Relaxed surfaces of Li5Si2Cu2 (P-3m1)

Miller indices refer to the conventional cell with roughly a = 4.1 Å, c = 7.8 Å. A slab's termination, or an adsorbate's site, needn't be the most stable one. Unless it was free, the lattice is the bulk crystal's, which may come from another functional.

A (0001) slab (4 Cu, 10 Li and 4 Si atoms), relaxed in r2SCAN:
18
Lattice="4.158 0 0 -2.079 3.601 0 0 0 28.48" pbc="T T F"
Li 2.079 1.2 7.057
Li 0 0 7.981
Si 0 2.401 8.738
Cu 2.079 1.2 9.504
Li 0 0 10.36
Cu 0 2.401 11.212
Si 2.079 1.2 12.002
Li 0 0 12.759
Li 0 2.401 13.653
Li 2.079 1.2 14.827
Li 0 0 15.721
Si 0 2.401 16.479
Cu 2.079 1.2 17.268
Li 0 0 18.12
Cu 0 2.401 18.976
Si 2.079 1.2 19.742
Li 0 0 20.499
Li 0 2.401 21.423

A (10-10) slab (12 Cu, 30 Li and 12 Si atoms), relaxed in r2SCAN with the first 24 atoms held:
54
Lattice="7.7734 0 0 0 8.3161 0 0 0 24.9429" pbc="T T F"
Li 0 2.079 10.671
Li 2.402 2.079 10.671
Li 5.371 2.079 10.671
Li 0 6.237 10.671
Li 2.402 6.237 10.671
Li 5.371 6.237 10.671
Cu 0.835 0 11.871
Li 3.283 0 11.871
Si 6.138 0 11.871
Cu 0.835 4.158 11.871
Li 3.283 4.158 11.871
Si 6.138 4.158 11.871
Si 1.635 2.079 13.072
Li 4.49 2.079 13.072
Cu 6.938 2.079 13.072
Si 1.635 6.237 13.072
Li 4.49 6.237 13.072
Cu 6.938 6.237 13.072
Li 0 0 14.272
Li 2.402 0 14.272
Li 5.371 0 14.272
Li 0 4.158 14.272
Li 2.402 4.158 14.272
Li 5.371 4.158 14.272
Li 5.281 4.157 6.794
Li 7.449 0 7.112
Li 0.177 4.158 7.165
Li 3.212 2.084 7.973
Li 3.212 6.232 7.973
Si 6.169 2.169 8.24
Si 6.167 6.147 8.238
Cu 0.713 2.056 8.513
Cu 0.71 6.259 8.518
Li 4.602 0.001 9.121
Si 1.716 0.002 9.234
Si 1.735 4.156 9.257
Li 4.541 4.157 9.368
Cu 7.029 0.001 9.578
Cu 7.023 4.159 9.552
Cu 0.751 2.079 15.391
Cu 0.745 6.236 15.364
Li 3.232 2.08 15.575
Si 6.039 2.081 15.686
Si 6.057 6.235 15.709
Li 3.171 6.236 15.822
Cu 7.061 4.181 16.43
Cu 7.063 8.294 16.425
Si 1.606 0.09 16.705
Si 1.605 4.068 16.703
Li 4.562 0.005 16.97
Li 4.561 4.153 16.97
Li 7.597 2.079 17.778
Li 0.324 6.237 17.831
Li 2.492 2.08 18.149

A (10-11) slab (8 Cu, 20 Li and 8 Si atoms), relaxed in r2SCAN with the first 13 atoms held:
36
Lattice="4.158 0 0 2.079 8.5669 0 0 0 26.8078" pbc="T T F"
Li 4.158 3.065 11.136
Li 2.079 0.666 11.347
Cu 2.079 7.307 11.778
Cu 4.158 5.286 12.165
Li 2.079 3.36 12.595
Li 4.158 0.961 12.807
Si 4.158 7.528 13.203
Li 2.079 5.54 13.605
Si 4.158 3.552 14.007
Li 2.079 1.551 14.403
Li 2.079 7.72 14.615
Cu 4.158 5.793 15.045
Cu 2.079 3.773 15.432
Li 2.079 8.022 6.844
Li 2.079 5.047 7.128
Si 4.158 6.664 7.604
Li 4.158 2.072 7.664
Cu 2.079 0.16 8.643
Cu 2.079 6.791 9.016
Li 4.158 4.752 9.165
Li 2.079 2.549 9.497
Si 4.158 0.572 9.836
Li 4.158 6.943 10.378
Si 2.079 5.067 10.757
Li 4.158 1.817 15.884
Li 4.158 7.942 16.146
Si 2.079 6.011 16.484
Li 4.158 4.204 16.825
Si 2.079 1.86 17.325
Li 2.079 8.532 17.899
Cu 2.079 4.279 18.272
Li 4.158 6.239 18.27
Cu 4.158 2.391 18.357
Si 4.158 4.186 19.723
Li 2.079 2.389 20.001
Li 2.079 5.389 20.645
